Relaxed structures: F-43m AlSb(110) on I4/mmm Ca4Bi2O(001)

5 cells of AlSb(110) on 6 of Ca4Bi2O(001), with [1-11] along [2-10]; the film is strained by +2.8% and −3.1% in the plane and −0.4% along its normal. The learned potential PET-MAD placed the film on the substrate, for up to three pairs of terminations. DFT then relaxed up to 6 Å on each side of the interface, with the rest of the substrate held and the rest of the film rigid, and the same atoms of each slab alone.

The interface (55 Al, 36 Bi, 72 Ca, 18 O and 55 Sb atoms), relaxed in r2SCAN+rVV10:
236
Lattice="4.7218 9.4436 0 -9.4436 9.4436 0 0 0 60.48" pbc="T T F"
Ca -0.003 4.722 7.159
Ca -4.724 9.444 7.159
Ca -0.003 9.444 7.159
Ca 4.719 9.444 7.159
Ca -4.724 14.165 7.159
Ca -0.003 14.165 7.159
Bi -2.367 7.083 7.303
Bi 2.355 7.083 7.303
Bi -7.088 11.805 7.303
Bi -2.367 11.805 7.303
Bi 2.355 11.805 7.303
Bi -2.367 16.526 7.303
O -0.001 4.72 9.62
O -4.723 9.442 9.62
O -0.001 9.442 9.62
O 4.721 9.442 9.62
O -4.723 14.164 9.62
O -0.001 14.164 9.62
Ca -0.001 2.36 9.685
Ca -2.363 4.721 9.684
Ca 2.358 4.721 9.684
Ca -4.722 7.082 9.685
Ca -0.001 7.082 9.685
Ca -7.085 9.443 9.684
Ca -2.363 9.443 9.684
Ca 2.358 9.443 9.684
Ca -4.722 11.803 9.685
Ca -0.001 11.803 9.685
Ca -2.363 14.165 9.684
Ca -4.722 16.525 9.685
Bi -2.361 2.361 12.003
Bi -7.083 7.083 12.003
Bi -2.361 7.083 12.003
Bi 2.361 7.083 12.003
Bi -7.083 11.805 12.003
Bi -2.361 11.805 12.003
Ca 0 0 12.375
Ca -4.722 4.722 12.375
Ca 0 4.722 12.375
Ca -4.722 9.444 12.375
Ca 0 9.444 12.375
Ca -4.722 14.165 12.375
Ca -2.361 2.361 15.233
Ca -7.083 7.083 15.233
Ca -2.361 7.083 15.233
Ca 2.361 7.083 15.233
Ca -7.083 11.805 15.233
Ca -2.361 11.805 15.233
Bi 0 0 15.604
Bi -4.722 4.722 15.604
Bi 0 4.722 15.604
Bi -4.722 9.444 15.604
Bi 0 9.444 15.604
Bi -4.722 14.165 15.604
O -2.361 2.361 17.92
Ca 0 2.361 17.92
Ca -2.361 4.722 17.92
Ca 2.361 4.722 17.92
O -7.083 7.083 17.92
Ca -4.722 7.083 17.92
O -2.361 7.083 17.92
Ca 0 7.083 17.92
O 2.361 7.083 17.92
Ca -7.083 9.444 17.92
Ca -2.361 9.444 17.92
Ca 2.361 9.444 17.92
O -7.083 11.805 17.92
Ca -4.722 11.805 17.92
O -2.361 11.805 17.92
Ca 0 11.805 17.92
Ca -2.361 14.165 17.92
Ca -4.722 16.526 17.92
Bi 0 0 20.237
Bi -4.722 4.722 20.237
Bi 0 4.722 20.237
Bi -4.722 9.444 20.237
Bi 0 9.444 20.237
Bi -4.722 14.165 20.237
Ca -2.361 2.361 20.608
Ca -7.083 7.083 20.608
Ca -2.361 7.083 20.608
Ca 2.361 7.083 20.608
Ca -7.083 11.805 20.608
Ca -2.361 11.805 20.608
Ca 0 0 23.466
Ca -4.722 4.722 23.466
Ca 0 4.722 23.466
Ca -4.722 9.444 23.466
Ca 0 9.444 23.466
Ca -4.722 14.165 23.466
Bi -2.361 2.361 23.837
Bi -7.083 7.083 23.837
Bi -2.361 7.083 23.837
Bi 2.361 7.083 23.837
Bi -7.083 11.805 23.837
Bi -2.361 11.805 23.837
O -4.675 9.453 25.81
Ca -2.359 4.708 26.046
Ca -0.015 2.359 26.115
O 0.04 4.705 26.069
Ca 2.349 4.699 26.147
Ca -4.742 7.119 26.108
Ca -4.667 11.763 26.143
Ca -0.021 11.83 26.14
Ca -2.365 14.224 26.126
O -0.032 14.18 26.088
Ca -4.721 16.587 26.098
Ca -0.008 7.067 26.196
Ca -7.011 9.445 26.152
Ca -2.392 9.417 26.176
O -0.05 9.457 26.202
Ca 2.306 9.484 26.18
O 4.682 9.467 26.232
O -4.75 14.196 26.168
Bi -2.364 2.454 28.326
Bi -7.158 7.157 28.343
Bi -2.371 6.921 28.4
Bi -6.82 11.658 28.504
Ca -4.724 14.281 28.618
Ca -4.702 4.776 28.692
Bi 2.19 7.084 28.723
Bi -2.344 11.909 28.712
Ca -0.047 0.083 28.775
Ca -0.051 4.583 28.907
Ca -0.027 9.579 28.877
Ca -4.665 8.915 29.703
Al -2.145 13.326 31.346
Al -6.083 11.899 31.373
Sb 0.767 2.841 31.528
Sb -5.484 6.286 31.454
Al 0.995 7.691 31.513
Sb -1.624 8.493 31.5
Sb 1.933 10.136 31.478
Al -2.862 6.193 31.579
Sb -4.65 14.091 31.594
Al -0.35 0.631 32.265
Sb -5.052 10.155 33.361
Sb -2.236 4.527 33.623
Al -6.114 7.714 33.615
Al 1.315 11.574 33.64
Sb -1.28 12.11 33.594
Sb 1.545 6.322 33.716
Al -2.388 9.726 33.69
Sb -4.021 17.644 33.73
Al -5.305 15.318 33.788
Al 0.316 3.988 33.856
Al -5.708 11.483 35.717
Al -2.936 5.9 35.817
Al 0.837 7.818 35.826
Sb -1.779 8.29 35.847
Sb 2.024 10.196 35.823
Al -1.958 13.464 35.804
Al -0.09 0.223 35.854
Sb 1.136 2.559 35.904
Sb -5.528 6.406 35.851
Sb -4.57 13.888 35.881
Al 0.386 4.011 37.998
Sb -2.225 4.504 37.998
Sb 1.553 6.393 37.998
Al -6.225 7.788 37.998
Al -2.447 9.677 37.998
Sb -5.058 10.17 37.998
Al 1.33 11.565 37.998
Sb -1.28 12.059 37.998
Al -5.28 15.343 37.998
Sb -4.113 17.725 37.998
Al -0.086 0.233 40.168
Sb 1.081 2.615 40.168
Al -2.919 5.899 40.168
Sb -5.53 6.393 40.168
Al 0.858 7.788 40.168
Sb -1.753 8.281 40.168
Sb 2.025 10.17 40.168
Al -5.752 11.565 40.168
Al -1.975 13.454 40.168
Sb -4.586 13.948 40.168
Al 0.386 4.011 42.338
Sb -2.225 4.504 42.338
Sb 1.553 6.393 42.338
Al -6.225 7.788 42.338
Al -2.447 9.677 42.338
Sb -5.058 10.17 42.338
Al 1.33 11.565 42.338
Sb -1.28 12.059 42.338
Al -5.28 15.343 42.338
Sb -4.113 17.725 42.338
Al -0.086 0.233 44.509
Sb 1.081 2.615 44.509
Al -2.919 5.899 44.509
Sb -5.53 6.393 44.509
Al 0.858 7.788 44.509
Sb -1.753 8.281 44.509
Sb 2.025 10.17 44.509
Al -5.752 11.565 44.509
Al -1.975 13.454 44.509
Sb -4.586 13.948 44.509
Al 0.386 4.011 46.679
Sb -2.225 4.504 46.679
Sb 1.553 6.393 46.679
Al -6.225 7.788 46.679
Al -2.447 9.677 46.679
Sb -5.058 10.17 46.679
Al 1.33 11.565 46.679
Sb -1.28 12.059 46.679
Al -5.28 15.343 46.679
Sb -4.113 17.725 46.679
Al -0.093 0.251 48.828
Al -2.927 5.917 48.828
Al 0.851 7.806 48.828
Al -5.76 11.583 48.828
Al -1.982 13.472 48.828
Sb 1.072 2.642 48.868
Sb -5.539 6.419 48.868
Sb -1.762 8.308 48.868
Sb 2.016 10.197 48.868
Sb -4.595 13.974 48.868
Sb -2.213 4.488 50.976
Sb 1.565 6.377 50.976
Sb -5.046 10.155 50.976
Sb -1.268 12.043 50.976
Sb -4.101 17.709 50.976
Al 0.403 3.986 51.111
Al -6.207 7.764 51.111
Al -2.43 9.652 51.111
Al 1.347 11.541 51.111
Al -5.263 15.319 51.111
Al -0.31 0.674 52.592
Al -3.143 6.34 52.592
Al 0.635 8.229 52.592
Al -5.976 12.006 52.592
Al -2.199 13.895 52.592
Sb 0.999 2.778 53.425
Sb -5.612 6.556 53.425
Sb -1.834 8.444 53.425
Sb 1.943 10.333 53.425
Sb -4.668 14.111 53.425

The strained slab of F-43m AlSb(110) alone (55 Al and 55 Sb atoms), relaxed in r2SCAN+rVV10:
110
Lattice="4.7218 9.4436 0 -9.4436 9.4436 0 0 0 35.84" pbc="T T F"
Sb 0.917 2.895 6.834
Sb -5.692 6.672 6.834
Sb -1.916 8.562 6.834
Sb 1.862 10.449 6.836
Sb -4.749 14.227 6.835
Al -0.39 0.788 7.667
Al -3.222 6.456 7.666
Al 0.554 8.343 7.667
Al -6.057 12.121 7.665
Al -2.28 14.01 7.666
Al 0.323 4.099 9.15
Al -6.287 7.877 9.15
Al -2.509 9.766 9.149
Al 1.268 11.655 9.151
Al -5.343 15.431 9.151
Sb -2.29 4.601 9.281
Sb 1.488 6.489 9.282
Sb -5.125 10.267 9.281
Sb -1.346 12.156 9.28
Sb -4.179 17.822 9.282
Al -0.172 0.361 11.431
Sb 0.993 2.75 11.39
Al -3.004 6.028 11.431
Sb -5.616 6.529 11.39
Al 0.773 7.915 11.432
Sb -1.839 8.418 11.39
Sb 1.938 10.305 11.391
Al -5.838 11.694 11.431
Al -2.06 13.583 11.431
Sb -4.672 14.083 11.392
Al 0.308 4.123 13.579
Sb -2.303 4.616 13.579
Sb 1.475 6.505 13.579
Al -6.303 7.9 13.579
Al -2.525 9.789 13.579
Sb -5.136 10.282 13.579
Al 1.252 11.678 13.579
Sb -1.358 12.171 13.579
Al -5.358 15.455 13.579
Sb -4.191 17.837 13.579
Al -0.164 0.345 15.749
Sb 1.002 2.727 15.749
Al -2.997 6.011 15.749
Sb -5.608 6.505 15.749
Al 0.78 7.9 15.749
Sb -1.831 8.394 15.749
Sb 1.947 10.282 15.749
Al -5.83 11.678 15.749
Al -2.053 13.566 15.749
Sb -4.664 14.06 15.749
Al 0.308 4.123 17.919
Sb -2.303 4.616 17.919
Sb 1.475 6.505 17.919
Al -6.303 7.9 17.919
Al -2.525 9.789 17.919
Sb -5.136 10.282 17.919
Al 1.252 11.678 17.919
Sb -1.358 12.171 17.919
Al -5.358 15.455 17.919
Sb -4.191 17.837 17.919
Al -0.164 0.345 20.09
Sb 1.002 2.727 20.09
Al -2.997 6.011 20.09
Sb -5.608 6.505 20.09
Al 0.78 7.9 20.09
Sb -1.831 8.394 20.09
Sb 1.947 10.282 20.09
Al -5.83 11.678 20.09
Al -2.053 13.566 20.09
Sb -4.664 14.06 20.09
Al 0.308 4.123 22.26
Sb -2.303 4.616 22.26
Sb 1.475 6.505 22.26
Al -6.303 7.9 22.26
Al -2.525 9.789 22.26
Sb -5.136 10.282 22.26
Al 1.252 11.678 22.26
Sb -1.358 12.171 22.26
Al -5.358 15.455 22.26
Sb -4.191 17.837 22.26
Al -0.172 0.363 24.409
Sb 0.993 2.754 24.449
Al -3.005 6.029 24.409
Sb -5.617 6.531 24.449
Al 0.773 7.918 24.409
Sb -1.84 8.42 24.449
Sb 1.938 10.309 24.449
Al -5.838 11.696 24.409
Al -2.06 13.584 24.409
Sb -4.673 14.086 24.449
Sb -2.291 4.601 26.557
Sb 1.487 6.489 26.557
Sb -5.124 10.267 26.557
Sb -1.346 12.155 26.557
Sb -4.179 17.822 26.557
Al 0.325 4.098 26.692
Al -6.286 7.876 26.692
Al -2.508 9.765 26.692
Al 1.269 11.653 26.692
Al -5.341 15.431 26.692
Al -0.388 0.786 28.173
Al -3.221 6.452 28.173
Al 0.556 8.341 28.173
Al -6.054 12.119 28.173
Al -2.277 14.007 28.173
Sb 0.921 2.89 29.006
Sb -5.69 6.668 29.006
Sb -1.913 8.556 29.006
Sb 1.865 10.445 29.006
Sb -4.746 14.223 29.006
